Relaxed structures from a DFT study of these cases:
- MoO2Cl2 adsorbed on a full inhibitor layer of acetic acid (bound by AcOH → C2H3O2* + ½ H2; 5.6 per nm²) on bare TiN(100)
- the reaction [C2H3O2]* + MoO2Cl2 → Cl* + [C2H3O2]MoO2Cl* at a full inhibitor layer of acetic acid (bound by AcOH → C2H3O2* + ½ H2; 5.6 per nm²) on bare TiN(100)
- MoO2Cl2 adsorbed on a full inhibitor layer of acetic acid (bound by AcOH → C2H3O2* + ½ H2; 5.6 per nm²), less one molecule per cell, on bare TiN(100)
- the reaction MoO2Cl2 → MoO2Cl* + Cl* at a full inhibitor layer of acetic acid (bound by AcOH → C2H3O2* + ½ H2; 5.6 per nm²), less one molecule per cell, on bare TiN(100)
- the reaction [C2H3O2]* + MoO2Cl2 → Cl* + [C2H3O2]MoO2Cl* at a full inhibitor layer of acetic acid (bound by AcOH → C2H3O2* + ½ H2; 5.6 per nm²), less one molecule per cell, on bare TiN(100)

They can include metastable forms and reference structures, such as a clean host or a free molecule. Learned potentials proposed many of the starting structures, and made any amorphous part.

A slab (C18Cl2H27MoN80O20Ti80), relaxed in r2SCAN+rVV10 with the first 80 atoms held:
228
Lattice="13.3585 0 0 0 13.3585 0 0 0 25" pbc="T T F"
N 0 0 6
N 6.679 0 6
Ti 4.676 0.668 6
Ti 11.355 0.668 6
N 2.672 1.336 6
N 9.351 1.336 6
Ti 0.668 2.004 6
Ti 7.347 2.004 6
N 5.343 2.672 6
N 12.023 2.672 6
Ti 3.34 3.34 6
Ti 10.019 3.34 6
N 1.336 4.008 6
N 8.015 4.008 6
Ti 6.011 4.676 6
Ti 12.691 4.676 6
N 4.008 5.343 6
N 10.687 5.343 6
Ti 2.004 6.011 6
Ti 8.683 6.011 6
N 0 6.679 6
N 6.679 6.679 6
Ti 4.676 7.347 6
Ti 11.355 7.347 6
N 2.672 8.015 6
N 9.351 8.015 6
Ti 0.668 8.683 6
Ti 7.347 8.683 6
N 5.343 9.351 6
N 12.023 9.351 6
Ti 3.34 10.019 6
Ti 10.019 10.019 6
N 1.336 10.687 6
N 8.015 10.687 6
Ti 6.011 11.355 6
Ti 12.691 11.355 6
N 4.008 12.023 6
N 10.687 12.023 6
Ti 2.004 12.691 6
Ti 8.683 12.691 6
Ti 0 0 8.112
Ti 6.679 0 8.112
N 4.676 0.668 8.112
N 11.355 0.668 8.112
Ti 2.672 1.336 8.112
Ti 9.351 1.336 8.112
N 0.668 2.004 8.112
N 7.347 2.004 8.112
Ti 5.343 2.672 8.112
Ti 12.023 2.672 8.112
N 3.34 3.34 8.112
N 10.019 3.34 8.112
Ti 1.336 4.008 8.112
Ti 8.015 4.008 8.112
N 6.011 4.676 8.112
N 12.691 4.676 8.112
Ti 4.008 5.343 8.112
Ti 10.687 5.343 8.112
N 2.004 6.011 8.112
N 8.683 6.011 8.112
Ti 0 6.679 8.112
Ti 6.679 6.679 8.112
N 4.676 7.347 8.112
N 11.355 7.347 8.112
Ti 2.672 8.015 8.112
Ti 9.351 8.015 8.112
N 0.668 8.683 8.112
N 7.347 8.683 8.112
Ti 5.343 9.351 8.112
Ti 12.023 9.351 8.112
N 3.34 10.019 8.112
N 10.019 10.019 8.112
Ti 1.336 10.687 8.112
Ti 8.015 10.687 8.112
N 6.011 11.355 8.112
N 12.691 11.355 8.112
Ti 4.008 12.023 8.112
Ti 10.687 12.023 8.112
N 2.004 12.691 8.112
N 8.683 12.691 8.112
Ti 4.673 0.674 10.213
Ti 0.653 2.009 10.229
Ti 7.37 1.991 10.222
N 5.351 2.67 10.248
Ti 3.341 3.345 10.213
Ti 10.034 3.328 10.232
Ti 6.013 4.673 10.204
Ti 12.689 4.671 10.236
N 4.009 5.348 10.247
Ti 2.001 6.014 10.221
Ti 8.687 6.001 10.222
N 6.677 6.676 10.247
Ti 11.361 7.342 10.222
Ti 4.665 7.355 10.216
Ti 0.669 8.693 10.225
Ti 7.346 8.671 10.215
N 12.02 9.354 10.245
Ti 3.337 10.022 10.226
Ti 10.01 10.017 10.231
Ti 6.009 11.35 10.212
Ti 12.688 11.365 10.224
Ti 2.007 12.7 10.22
Ti 8.685 12.684 10.245
N 6.677 13.354 10.248
N 13.356 0.005 10.264
Ti 11.349 0.67 10.257
N 2.669 1.345 10.254
N 9.356 1.327 10.272
N 12.023 2.67 10.275
N 1.336 4.01 10.259
N 8.022 4 10.254
N 10.69 5.339 10.264
N 0.002 6.68 10.259
N 2.667 8.019 10.255
N 9.353 8.009 10.254
N 5.339 9.35 10.251
N 1.336 10.694 10.255
N 8.011 10.681 10.253
N 4.006 12.025 10.252
N 10.682 12.026 10.282
N 6.013 4.674 12.231
N 6.001 11.347 12.24
N 12.689 11.356 12.25
N 4.661 0.705 12.274
N 0.663 2 12.277
N 7.352 1.976 12.262
N 10.017 3.348 12.31
N 3.382 3.357 12.276
N 12.703 4.694 12.337
N 2.021 5.993 12.286
N 8.655 5.99 12.29
N 4.659 7.374 12.281
N 11.379 7.357 12.288
N 7.349 8.637 12.269
N 0.66 8.716 12.293
Ti 12.026 9.358 12.324
N 9.992 10 12.318
N 8.622 12.646 12.337
N 2.037 12.714 12.28
N 11.376 0.657 12.37
Ti 2.688 1.359 12.37
Ti 5.351 2.683 12.356
Ti 1.356 4.016 12.374
Ti 8.012 4.001 12.361
Ti 4.02 5.353 12.35
Ti 10.69 5.354 12.386
Ti 0.009 6.685 12.378
Ti 6.672 6.67 12.351
Ti 2.658 8.028 12.375
Ti 9.351 7.993 12.365
Ti 5.325 9.35 12.362
N 3.339 10.027 12.356
Ti 1.344 10.696 12.368
Ti 7.994 10.651 12.361
Ti 4.006 12.036 12.363
Ti 10.668 12.005 12.414
Ti 6.672 13.345 12.353
Ti 0.01 13.352 12.381
Ti 9.362 1.322 12.49
Ti 12.033 2.684 12.485
O 9.253 1.381 14.406
O 2.549 1.687 14.379
O 5.699 2.79 14.368
O 1.633 3.737 14.361
O 7.687 3.831 14.359
O 4.328 5.532 14.363
O 10.468 5.681 14.369
O 6.338 6.538 14.374
O 0.332 6.851 14.375
O 9.44 7.677 14.394
O 2.346 7.844 14.386
O 5.668 9.46 14.374
O 11.874 9.556 14.388
O 7.715 10.372 14.351
O 1.246 11.027 14.369
O 4.304 12.245 14.372
O 0.268 13.044 14.376
O 6.32 13.229 14.351
O 10.986 11.59 14.531
Cl 12.059 2.741 14.77
C 6.747 3.217 14.94
C 5.299 6.096 14.946
C 6.732 9.84 14.943
C 0.902 12.104 14.941
C 5.297 12.782 14.944
C 2.068 2.711 14.955
C 9.877 6.627 14.957
C 1.349 7.32 14.963
C 11.312 10.435 15.059
Mo 9.87 13.24 15.192
O 8.632 12.407 15.961
H 2.238 12.888 16.329
C 1.968 2.686 16.448
C 6.896 2.946 16.405
C 5.185 6.284 16.43
C 9.625 6.461 16.425
C 6.861 9.62 16.419
C 1.319 12.297 16.364
C 5.254 12.919 16.436
H 7.283 1.927 16.499
H 8.635 6.004 16.518
C 1.395 7.214 16.457
H 9.839 9.97 16.456
C 10.917 10.162 16.466
H 4.638 7.217 16.59
H 7.423 8.691 16.553
H 4.819 0.539 16.659
H 1.007 2.223 16.692
H 2.027 6.357 16.705
H 1.966 3.697 16.849
H 11.44 9.279 16.824
H 1.535 11.342 16.836
H 6.262 12.888 16.845
Cl 11.368 0.263 16.917
H 2.765 2.086 16.883
H 5.931 2.99 16.909
H 7.615 3.625 16.857
H 4.611 5.473 16.875
H 10.355 5.785 16.864
H 6.165 6.373 16.893
H 0.402 7.042 16.864
H 9.61 7.422 16.935
H 1.853 8.105 16.884
H 5.883 9.507 16.882
H 7.425 10.435 16.87
H 4.62 12.151 16.875
H 0.566 12.86 16.911
H 11.093 11.024 17.107

A slab (C18Cl2H27MoN80O20Ti80), relaxed in r2SCAN+rVV10 with the first 80 atoms held:
228
Lattice="13.3585 0 0 0 13.3585 0 0 0 25" pbc="T T F"
N 0 0 6
N 6.679 0 6
Ti 4.676 0.668 6
Ti 11.355 0.668 6
N 2.672 1.336 6
N 9.351 1.336 6
Ti 0.668 2.004 6
Ti 7.347 2.004 6
N 5.343 2.672 6
N 12.023 2.672 6
Ti 3.34 3.34 6
Ti 10.019 3.34 6
N 1.336 4.008 6
N 8.015 4.008 6
Ti 6.011 4.676 6
Ti 12.691 4.676 6
N 4.008 5.343 6
N 10.687 5.343 6
Ti 2.004 6.011 6
Ti 8.683 6.011 6
N 0 6.679 6
N 6.679 6.679 6
Ti 4.676 7.347 6
Ti 11.355 7.347 6
N 2.672 8.015 6
N 9.351 8.015 6
Ti 0.668 8.683 6
Ti 7.347 8.683 6
N 5.343 9.351 6
N 12.023 9.351 6
Ti 3.34 10.019 6
Ti 10.019 10.019 6
N 1.336 10.687 6
N 8.015 10.687 6
Ti 6.011 11.355 6
Ti 12.691 11.355 6
N 4.008 12.023 6
N 10.687 12.023 6
Ti 2.004 12.691 6
Ti 8.683 12.691 6
Ti 0 0 8.112
Ti 6.679 0 8.112
N 4.676 0.668 8.112
N 11.355 0.668 8.112
Ti 2.672 1.336 8.112
Ti 9.351 1.336 8.112
N 0.668 2.004 8.112
N 7.347 2.004 8.112
Ti 5.343 2.672 8.112
Ti 12.023 2.672 8.112
N 3.34 3.34 8.112
N 10.019 3.34 8.112
Ti 1.336 4.008 8.112
Ti 8.015 4.008 8.112
N 6.011 4.676 8.112
N 12.691 4.676 8.112
Ti 4.008 5.343 8.112
Ti 10.687 5.343 8.112
N 2.004 6.011 8.112
N 8.683 6.011 8.112
Ti 0 6.679 8.112
Ti 6.679 6.679 8.112
N 4.676 7.347 8.112
N 11.355 7.347 8.112
Ti 2.672 8.015 8.112
Ti 9.351 8.015 8.112
N 0.668 8.683 8.112
N 7.347 8.683 8.112
Ti 5.343 9.351 8.112
Ti 12.023 9.351 8.112
N 3.34 10.019 8.112
N 10.019 10.019 8.112
Ti 1.336 10.687 8.112
Ti 8.015 10.687 8.112
N 6.011 11.355 8.112
N 12.691 11.355 8.112
Ti 4.008 12.023 8.112
Ti 10.687 12.023 8.112
N 2.004 12.691 8.112
N 8.683 12.691 8.112
Ti 4.673 0.675 10.213
Ti 0.653 2.009 10.229
Ti 7.37 1.991 10.222
N 5.351 2.671 10.248
Ti 3.341 3.346 10.213
Ti 10.033 3.327 10.233
Ti 6.013 4.673 10.205
Ti 12.689 4.67 10.236
N 4.009 5.348 10.247
Ti 2.001 6.014 10.222
Ti 8.688 6.001 10.223
N 6.677 6.676 10.247
Ti 11.362 7.343 10.222
Ti 4.665 7.355 10.216
Ti 0.669 8.692 10.225
Ti 7.346 8.671 10.215
N 12.02 9.354 10.245
Ti 3.337 10.022 10.227
Ti 10.01 10.017 10.232
Ti 6.009 11.35 10.213
Ti 12.688 11.365 10.224
Ti 2.007 12.7 10.22
Ti 8.685 12.685 10.244
N 6.677 13.354 10.248
N 13.356 0.004 10.264
Ti 11.349 0.671 10.255
N 2.669 1.345 10.254
N 9.356 1.327 10.272
N 12.023 2.67 10.275
N 1.336 4.009 10.259
N 8.022 4 10.254
N 10.69 5.339 10.264
N 0.002 6.68 10.259
N 2.667 8.019 10.255
N 9.353 8.009 10.254
N 5.339 9.35 10.251
N 1.336 10.694 10.254
N 8.011 10.682 10.252
N 4.006 12.025 10.252
N 10.682 12.026 10.28
N 6.013 4.674 12.232
N 6.001 11.347 12.24
N 4.661 0.705 12.274
N 0.663 2 12.277
N 7.352 1.975 12.262
N 10.017 3.348 12.31
N 3.382 3.357 12.276
N 12.703 4.694 12.339
N 2.021 5.993 12.287
N 8.654 5.99 12.29
N 4.659 7.374 12.281
N 11.379 7.357 12.289
N 7.349 8.637 12.269
N 0.66 8.716 12.293
Ti 12.025 9.357 12.325
N 9.992 10 12.318
N 12.688 11.357 12.251
N 8.623 12.647 12.337
N 2.037 12.714 12.28
N 11.375 0.657 12.371
Ti 2.688 1.359 12.369
Ti 5.351 2.683 12.356
Ti 1.356 4.016 12.374
Ti 8.014 4.001 12.36
Ti 4.02 5.353 12.35
Ti 10.691 5.354 12.386
Ti 0.01 6.686 12.378
Ti 6.671 6.669 12.351
Ti 2.659 8.03 12.374
Ti 9.35 7.994 12.365
Ti 5.326 9.35 12.362
N 3.339 10.027 12.356
Ti 1.342 10.695 12.367
Ti 7.995 10.653 12.36
Ti 4.006 12.035 12.362
Ti 10.67 12.005 12.407
Ti 6.671 13.345 12.352
Ti 0.01 13.352 12.382
Ti 9.362 1.318 12.492
Ti 12.032 2.683 12.486
O 9.253 1.379 14.407
O 2.55 1.686 14.378
O 5.7 2.791 14.369
O 1.633 3.735 14.362
O 7.688 3.831 14.359
O 4.327 5.535 14.362
O 10.468 5.681 14.369
O 6.337 6.539 14.376
O 0.331 6.855 14.376
O 9.44 7.677 14.394
O 2.345 7.85 14.386
O 5.669 9.46 14.374
O 11.871 9.562 14.388
O 7.715 10.376 14.351
O 1.248 11.025 14.369
O 4.302 12.245 14.372
O 0.269 13.042 14.377
O 6.318 13.228 14.351
O 10.977 11.593 14.532
Cl 12.06 2.743 14.771
C 6.75 3.216 14.939
C 5.296 6.1 14.946
C 6.732 9.842 14.943
C 0.906 12.103 14.941
C 5.295 12.783 14.944
C 2.068 2.709 14.955
C 9.875 6.626 14.957
C 1.344 7.333 14.963
C 11.305 10.439 15.058
Mo 9.866 13.241 15.204
O 8.629 12.413 15.979
H 2.221 12.929 16.324
C 1.968 2.681 16.448
C 6.901 2.939 16.404
C 5.176 6.293 16.428
C 9.623 6.459 16.425
C 6.859 9.625 16.42
H 9.828 9.955 16.446
C 1.327 12.3 16.361
C 5.25 12.924 16.436
H 7.275 1.915 16.493
H 8.631 6.006 16.518
C 1.379 7.253 16.459
C 10.903 10.159 16.463
H 4.628 7.227 16.583
H 7.423 8.697 16.557
H 4.835 0.554 16.654
H 1.011 2.208 16.69
H 1.992 6.389 16.727
H 11.434 9.282 16.823
H 1.584 11.35 16.825
H 6.257 12.876 16.847
Cl 11.374 0.262 16.921
H 2.771 2.088 16.882
H 5.938 2.995 16.91
H 7.63 3.608 16.855
H 1.957 3.691 16.85
H 4.601 5.483 16.874
H 10.351 5.781 16.863
H 6.154 6.385 16.896
H 0.379 7.107 16.861
H 9.611 7.42 16.936
H 1.849 8.144 16.873
H 5.881 9.511 16.882
H 7.42 10.442 16.87
H 4.601 12.17 16.875
H 0.557 12.83 16.918
H 11.065 11.023 17.106

A slab (C18Cl2H27MoN80O20Ti80), relaxed in r2SCAN+rVV10 with the first 80 atoms held:
228
Lattice="13.3585 0 0 0 13.3585 0 0 0 25" pbc="T T F"
N 0 0 6
N 6.679 0 6
Ti 4.676 0.668 6
Ti 11.355 0.668 6
N 2.672 1.336 6
N 9.351 1.336 6
Ti 0.668 2.004 6
Ti 7.347 2.004 6
N 5.343 2.672 6
N 12.023 2.672 6
Ti 3.34 3.34 6
Ti 10.019 3.34 6
N 1.336 4.008 6
N 8.015 4.008 6
Ti 6.011 4.676 6
Ti 12.691 4.676 6
N 4.008 5.343 6
N 10.687 5.343 6
Ti 2.004 6.011 6
Ti 8.683 6.011 6
N 0 6.679 6
N 6.679 6.679 6
Ti 4.676 7.347 6
Ti 11.355 7.347 6
N 2.672 8.015 6
N 9.351 8.015 6
Ti 0.668 8.683 6
Ti 7.347 8.683 6
N 5.343 9.351 6
N 12.023 9.351 6
Ti 3.34 10.019 6
Ti 10.019 10.019 6
N 1.336 10.687 6
N 8.015 10.687 6
Ti 6.011 11.355 6
Ti 12.691 11.355 6
N 4.008 12.023 6
N 10.687 12.023 6
Ti 2.004 12.691 6
Ti 8.683 12.691 6
Ti 0 0 8.112
Ti 6.679 0 8.112
N 4.676 0.668 8.112
N 11.355 0.668 8.112
Ti 2.672 1.336 8.112
Ti 9.351 1.336 8.112
N 0.668 2.004 8.112
N 7.347 2.004 8.112
Ti 5.343 2.672 8.112
Ti 12.023 2.672 8.112
N 3.34 3.34 8.112
N 10.019 3.34 8.112
Ti 1.336 4.008 8.112
Ti 8.015 4.008 8.112
N 6.011 4.676 8.112
N 12.691 4.676 8.112
Ti 4.008 5.343 8.112
Ti 10.687 5.343 8.112
N 2.004 6.011 8.112
N 8.683 6.011 8.112
Ti 0 6.679 8.112
Ti 6.679 6.679 8.112
N 4.676 7.347 8.112
N 11.355 7.347 8.112
Ti 2.672 8.015 8.112
Ti 9.351 8.015 8.112
N 0.668 8.683 8.112
N 7.347 8.683 8.112
Ti 5.343 9.351 8.112
Ti 12.023 9.351 8.112
N 3.34 10.019 8.112
N 10.019 10.019 8.112
Ti 1.336 10.687 8.112
Ti 8.015 10.687 8.112
N 6.011 11.355 8.112
N 12.691 11.355 8.112
Ti 4.008 12.023 8.112
Ti 10.687 12.023 8.112
N 2.004 12.691 8.112
N 8.683 12.691 8.112
Ti 4.674 0.671 10.221
Ti 11.369 0.659 10.245
N 9.355 1.329 10.242
Ti 0.667 2.013 10.229
Ti 7.341 2.001 10.211
N 5.345 2.673 10.247
N 12.023 2.669 10.25
Ti 3.346 3.346 10.221
Ti 10.029 3.352 10.229
Ti 6.014 4.677 10.209
Ti 12.691 4.672 10.246
Ti 2 6.014 10.227
Ti 8.682 6 10.222
Ti 11.362 7.34 10.229
Ti 4.663 7.359 10.223
Ti 0.668 8.696 10.234
Ti 7.347 8.678 10.224
Ti 3.341 10.027 10.239
Ti 10.016 10.009 10.223
Ti 6.006 11.354 10.217
Ti 12.687 11.353 10.221
Ti 2.009 12.702 10.24
Ti 8.678 12.666 10.226
N 6.681 13.356 10.248
N 0.005 0.002 10.257
N 2.672 1.344 10.256
N 1.337 4.011 10.26
N 8.018 4 10.251
N 10.691 5.344 10.262
N 4.008 5.35 10.252
N 0.003 6.681 10.263
N 6.676 6.679 10.251
N 2.666 8.023 10.262
N 9.352 8.004 10.258
N 12.021 9.349 10.259
N 5.342 9.352 10.256
N 1.339 10.697 10.256
N 8.012 10.678 10.254
N 4.007 12.027 10.261
N 10.684 12.017 10.255
Ti 9.359 1.316 12.232
N 6.014 4.674 12.239
N 6.013 11.356 12.246
Ti 13.35 0.001 12.322
N 4.672 0.705 12.285
N 0.664 1.996 12.285
N 7.367 1.971 12.279
Ti 12.016 2.66 12.341
N 10.008 3.328 12.337
N 3.377 3.36 12.282
N 2.019 5.995 12.288
N 8.653 5.983 12.284
N 4.658 7.378 12.286
N 11.378 7.356 12.295
N 7.355 8.643 12.285
N 0.653 8.722 12.305
N 9.986 9.991 12.282
Ti 1.334 10.72 12.349
N 12.69 11.367 12.258
N 2.025 12.727 12.323
N 11.345 0.643 12.362
Ti 2.672 1.359 12.375
Ti 5.359 2.676 12.355
Ti 1.343 4.008 12.379
Ti 8.018 3.989 12.363
N 12.697 4.679 12.363
Ti 10.691 5.334 12.381
Ti 4.015 5.352 12.356
Ti 0.005 6.681 12.385
Ti 6.672 6.667 12.356
Ti 2.657 8.039 12.382
Ti 9.347 7.989 12.369
Ti 5.336 9.355 12.367
Ti 12.029 9.36 12.373
N 3.342 10.034 12.367
Ti 8.007 10.67 12.366
Ti 4.02 12.046 12.375
Ti 10.681 12.012 12.369
N 8.68 12.681 12.355
Ti 6.691 13.354 12.352
O 2.566 1.705 14.402
O 5.677 2.823 14.379
O 1.622 3.743 14.371
O 7.705 3.789 14.372
O 4.315 5.551 14.374
O 10.478 5.643 14.372
O 6.329 6.547 14.381
O 0.327 6.856 14.383
O 9.427 7.626 14.389
O 2.334 7.866 14.396
O 5.678 9.481 14.383
O 11.767 9.634 14.376
O 7.701 10.457 14.377
O 1.235 11.119 14.395
O 10.779 11.643 14.383
O 4.37 12.276 14.406
O 6.39 13.256 14.359
O 0.153 13.072 14.666
Cl 12.048 2.508 14.793
C 5.27 6.151 14.948
C 11.049 10.521 14.924
C 2.156 2.764 14.966
C 6.705 3.278 14.958
C 9.893 6.593 14.96
C 1.331 7.35 14.972
C 6.715 9.918 14.959
C 5.362 12.834 14.961
C 0.98 12.123 15.072
H 9.653 9.447 16.013
H 2.768 12.271 16.093
Mo 12.125 0.39 16.197
C 10.426 10.186 16.237
C 5.108 6.452 16.408
C 9.741 6.492 16.448
C 6.796 9.77 16.45
C 1.712 12.288 16.362
C 5.318 13.039 16.448
Cl 9.845 0.643 16.458
C 2.308 2.891 16.451
C 6.768 3.192 16.454
C 1.34 7.288 16.47
H 4.552 7.393 16.469
H 4.709 0.568 16.636
H 7.4 2.338 16.712
H 2.891 3.79 16.659
H 8.725 6.773 16.728
H 7.349 8.85 16.657
H 9.982 11.064 16.697
H 9.972 5.485 16.786
H 1.738 6.311 16.756
O 12.271 12.157 16.803
H 6.319 13.212 16.838
H 2.797 2.018 16.878
H 1.321 3.018 16.899
H 5.777 3.045 16.88
H 7.245 4.082 16.862
H 4.522 5.68 16.903
H 6.072 6.584 16.894
H 10.423 7.201 16.922
H 0.325 7.362 16.856
H 1.977 8.065 16.886
H 5.803 9.682 16.885
H 11.165 9.734 16.896
H 7.351 10.598 16.888
H 4.847 12.194 16.947
H 1.467 13.208 16.884
H 1.501 11.432 17.002
O 12.867 1.31 17.387

A slab (C18Cl2H27MoN80O20Ti80), relaxed in r2SCAN+rVV10 with the first 80 atoms held:
228
Lattice="13.3585 0 0 0 13.3585 0 0 0 25" pbc="T T F"
N 0 0 6
N 6.679 0 6
Ti 4.676 0.668 6
Ti 11.355 0.668 6
N 2.672 1.336 6
N 9.351 1.336 6
Ti 0.668 2.004 6
Ti 7.347 2.004 6
N 5.343 2.672 6
N 12.023 2.672 6
Ti 3.34 3.34 6
Ti 10.019 3.34 6
N 1.336 4.008 6
N 8.015 4.008 6
Ti 6.011 4.676 6
Ti 12.691 4.676 6
N 4.008 5.343 6
N 10.687 5.343 6
Ti 2.004 6.011 6
Ti 8.683 6.011 6
N 0 6.679 6
N 6.679 6.679 6
Ti 4.676 7.347 6
Ti 11.355 7.347 6
N 2.672 8.015 6
N 9.351 8.015 6
Ti 0.668 8.683 6
Ti 7.347 8.683 6
N 5.343 9.351 6
N 12.023 9.351 6
Ti 3.34 10.019 6
Ti 10.019 10.019 6
N 1.336 10.687 6
N 8.015 10.687 6
Ti 6.011 11.355 6
Ti 12.691 11.355 6
N 4.008 12.023 6
N 10.687 12.023 6
Ti 2.004 12.691 6
Ti 8.683 12.691 6
Ti 0 0 8.112
Ti 6.679 0 8.112
N 4.676 0.668 8.112
N 11.355 0.668 8.112
Ti 2.672 1.336 8.112
Ti 9.351 1.336 8.112
N 0.668 2.004 8.112
N 7.347 2.004 8.112
Ti 5.343 2.672 8.112
Ti 12.023 2.672 8.112
N 3.34 3.34 8.112
N 10.019 3.34 8.112
Ti 1.336 4.008 8.112
Ti 8.015 4.008 8.112
N 6.011 4.676 8.112
N 12.691 4.676 8.112
Ti 4.008 5.343 8.112
Ti 10.687 5.343 8.112
N 2.004 6.011 8.112
N 8.683 6.011 8.112
Ti 0 6.679 8.112
Ti 6.679 6.679 8.112
N 4.676 7.347 8.112
N 11.355 7.347 8.112
Ti 2.672 8.015 8.112
Ti 9.351 8.015 8.112
N 0.668 8.683 8.112
N 7.347 8.683 8.112
Ti 5.343 9.351 8.112
Ti 12.023 9.351 8.112
N 3.34 10.019 8.112
N 10.019 10.019 8.112
Ti 1.336 10.687 8.112
Ti 8.015 10.687 8.112
N 6.011 11.355 8.112
N 12.691 11.355 8.112
Ti 4.008 12.023 8.112
Ti 10.687 12.023 8.112
N 2.004 12.691 8.112
N 8.683 12.691 8.112
Ti 4.674 0.671 10.221
Ti 11.369 0.658 10.244
N 9.354 1.33 10.242
Ti 0.667 2.014 10.229
Ti 7.34 2.001 10.211
N 5.345 2.673 10.248
Ti 3.345 3.346 10.221
Ti 10.03 3.352 10.228
Ti 6.014 4.677 10.209
Ti 12.691 4.672 10.246
Ti 1.999 6.014 10.226
Ti 8.682 6.001 10.221
Ti 11.361 7.34 10.229
Ti 4.664 7.358 10.222
Ti 0.668 8.695 10.233
Ti 7.348 8.678 10.224
Ti 3.34 10.027 10.237
Ti 10.016 10.01 10.224
Ti 6.006 11.354 10.217
Ti 12.686 11.353 10.22
Ti 2.008 12.701 10.24
Ti 8.678 12.666 10.225
N 6.681 13.356 10.249
N 0.005 0.002 10.258
N 2.672 1.344 10.256
N 12.023 2.668 10.252
N 1.337 4.011 10.26
N 8.018 4 10.251
N 10.691 5.344 10.263
N 4.008 5.35 10.253
N 0.002 6.681 10.263
N 6.675 6.679 10.252
N 2.666 8.023 10.262
N 9.352 8.005 10.258
N 12.02 9.349 10.259
N 5.342 9.352 10.256
N 1.338 10.696 10.255
N 8.012 10.678 10.254
N 4.007 12.027 10.261
N 10.684 12.017 10.256
Ti 9.357 1.317 12.231
N 6.014 4.674 12.239
N 6.012 11.355 12.245
N 4.672 0.705 12.284
N 0.664 1.995 12.286
N 7.366 1.97 12.278
Ti 12.015 2.657 12.343
N 10.009 3.328 12.337
N 3.377 3.361 12.283
N 2.018 5.996 12.291
N 8.653 5.983 12.287
N 4.658 7.378 12.286
N 11.377 7.357 12.293
N 7.355 8.643 12.286
N 0.653 8.722 12.302
N 9.986 9.993 12.284
Ti 1.335 10.716 12.345
N 12.691 11.366 12.258
N 2.025 12.726 12.325
Ti 13.355 13.356 12.322
N 11.346 0.641 12.359
Ti 2.673 1.362 12.374
Ti 5.361 2.676 12.356
Ti 1.34 4.009 12.38
Ti 8.018 3.99 12.363
N 12.697 4.679 12.366
Ti 10.691 5.332 12.383
Ti 4.014 5.35 12.358
Ti 0.005 6.681 12.388
Ti 6.672 6.666 12.357
Ti 2.658 8.036 12.382
Ti 9.345 7.987 12.369
Ti 5.335 9.355 12.366
Ti 12.027 9.364 12.374
N 3.342 10.033 12.362
Ti 8.008 10.67 12.366
Ti 4.018 12.047 12.375
Ti 10.682 12.016 12.374
N 8.68 12.681 12.355
Ti 6.691 13.353 12.355
O 2.574 1.716 14.406
O 5.68 2.821 14.38
O 1.61 3.743 14.368
O 7.708 3.786 14.372
O 4.316 5.551 14.375
O 10.5 5.653 14.37
O 6.33 6.546 14.377
O 0.313 6.888 14.386
O 9.448 7.635 14.39
O 2.32 7.897 14.396
O 5.672 9.484 14.38
O 11.768 9.64 14.383
O 7.694 10.461 14.377
O 1.255 11.101 14.395
O 10.785 11.653 14.387
O 4.361 12.276 14.401
O 6.382 13.251 14.36
O 0.173 13.051 14.674
Cl 12.026 2.478 14.797
C 5.272 6.148 14.948
C 11.045 10.526 14.927
C 2.157 2.775 14.967
C 6.711 3.272 14.959
C 9.953 6.623 14.964
C 1.285 7.448 14.971
C 6.704 9.929 14.958
C 5.349 12.835 14.959
C 1.026 12.114 15.065
H 9.61 9.474 15.984
H 2.512 13.169 16.036
Mo 12.137 0.343 16.19
C 10.4 10.187 16.229
C 1.827 12.358 16.298
C 2.321 2.921 16.449
C 5.124 6.448 16.409
C 5.301 13.058 16.443
Cl 9.869 0.622 16.544
C 6.778 3.172 16.454
C 9.936 6.572 16.462
H 4.683 7.447 16.475
C 1.168 7.629 16.454
C 6.769 9.8 16.452
H 2.399 11.467 16.536
H 4.832 0.675 16.605
H 2.934 3.805 16.631
H 0.485 8.466 16.627
H 7.331 2.261 16.699
H 7.24 8.838 16.675
H 9.975 11.07 16.697
H 9.898 5.537 16.797
H 10.871 7.01 16.821
O 12.281 12.106 16.79
H 2.784 2.043 16.893
H 1.342 3.091 16.898
H 5.781 3.106 16.885
H 7.334 4.012 16.865
H 4.45 5.742 16.89
H 6.092 6.468 16.905
H 0.73 6.74 16.906
H 9.108 7.152 16.865
H 2.132 7.863 16.899
H 11.116 9.702 16.889
H 5.769 9.795 16.88
H 7.383 10.588 16.882
H 4.7 12.301 16.94
H 6.308 13.095 16.852
H 1.222 12.674 17.143
O 12.931 1.25 17.356
